Relaxed structures from a DFT study of the reaction CH3S* + H* → MeSH at a full inhibitor layer of methanethiol (bound by MeSH + OH* → CH3S* + H2O; 4.5 per nm²) on amorphous Al2O3 with 7.2 OH per nm²

They can include metastable forms and reference structures, such as a clean host or a free molecule. Learned potentials proposed many of the starting structures, and made any amorphous part.

A slab (Al36C4H20O56S4), relaxed in r2SCAN+rVV10 with the first 52 atoms held:
120
Lattice="10.3634 0 0 -0.0736 10.699 0 0 0 30" pbc="T T F"
H 0.559 4.656 6
H 9.607 0.713 6.199
H 5.632 10.403 6.731
O 0.467 5.129 6.829
O 9.748 10.666 6.761
H 9.216 6.821 7.071
O 5.081 10.394 7.52
H 5.85 3.325 7.611
H 1.074 0.032 7.696
O 8.667 6.339 7.703
O 9.895 2.857 7.856
O 7.309 9.059 7.923
O 7.394 1.112 8.008
O 5.21 2.731 8.013
O 2.407 3.369 8.13
Al 9.449 4.684 8.081
Al 1.776 5.05 8.104
O 2.843 6.349 8.106
Al 8.641 10.293 8.097
O 1.708 0.529 8.281
Al 1.059 2.227 8.485
Al 5.694 1.061 8.626
O 7.882 4.029 8.639
O 9.609 8.793 8.656
Al 8.473 2.212 8.85
Al 5.698 9.097 8.78
Al 8.071 7.672 8.858
O 3.776 9.044 9.201
Al 3.864 3.176 9.336
O 0.419 4.942 9.326
O 9.387 0.712 9.424
Al 3.141 7.388 9.432
O 4.031 1.361 9.509
O 6.329 7.542 9.528
Al 2.936 10.63 9.5
O 5.972 10.427 9.972
Al 6.879 4.149 10.114
O 0.801 2.328 10.245
O 5.134 4.168 10.174
Al 10.305 8.272 10.16
O 1.593 7.613 10.329
O 9.011 7.104 10.36
O 7.605 2.534 10.503
O 2.728 4.054 10.619
Al 0.226 0.58 10.739
O 4.096 6.629 10.674
Al 0.954 4.024 10.781
O 1.936 10.629 10.955
O 7.274 5.504 11.122
Al 5.875 6.843 11.183
O 9.971 9.604 11.252
Al 4.009 4.947 11.604
Al 8.878 5.921 11.693
Al 5.891 10.111 11.652
O 10.059 4.582 11.922
Al 8.042 1.846 12.085
Al 2.002 7.253 12.067
O 9.741 1.274 12.236
O 6.409 8.455 12.19
O 6.869 0.611 12.552
O 2.503 5.659 12.59
O 5.23 5.99 12.623
O 4.441 10.507 12.626
O 4.534 3.576 12.73
O 0.339 7.458 12.722
Al 2.586 10.432 12.681
Al 10.106 9.135 12.896
O 2.795 8.545 13.007
O 7.638 3.176 13.119
O 2.384 1.387 13.378
O 8.62 5.926 13.498
O 0.914 10.198 13.568
Al 0.399 1.206 13.771
Al 3.538 2.606 13.834
Al 6.037 3.38 13.757
Al 9.705 4.35 13.8
Al 7.108 8.513 13.891
O 8.854 8.563 13.947
Al 5.595 0.39 14.01
O 0.443 2.973 14.05
Al 2.279 5.339 14.332
Al 5.152 6.148 14.327
O 5.123 1.986 14.474
O 0.565 5.551 14.546
Al 9.889 7.023 14.471
H 1.27 3.247 14.56
O 6.76 10.03 14.731
O 2.741 3.774 14.821
O 6.484 7.168 14.805
Al 2.907 8.28 14.771
O 6.051 4.731 14.908
O 3.513 6.593 14.908
O 9.512 0.978 15.056
Al 7.643 5.584 15.091
O 8.676 4.104 15.279
S 4.07 9.948 15.746
Al 8.097 0.113 15.797
O 8.813 6.647 15.945
S 0.96 8.319 15.907
H 1.979 0.385 15.988
Al 8.913 2.528 16.075
O 7.476 1.608 16.393
C 2.915 0.35 16.538
H 8.555 7.457 16.462
H 3.372 1.337 16.589
H 1.075 6.106 16.943
C 1.228 7.131 17.275
S 8.495 9.313 17.406
H 2.655 10.681 17.544
S 0.1 3.021 17.588
H 2.229 7.266 17.679
H 6.106 8.949 17.745
H 0.336 0.625 18.032
H 0.484 7.376 18.031
C 6.898 9.457 18.291
H 6.641 10.509 18.41
C 0.173 1.52 18.628
H 9.611 1.395 19.188
H 0.998 1.642 19.329
H 7.021 8.999 19.271
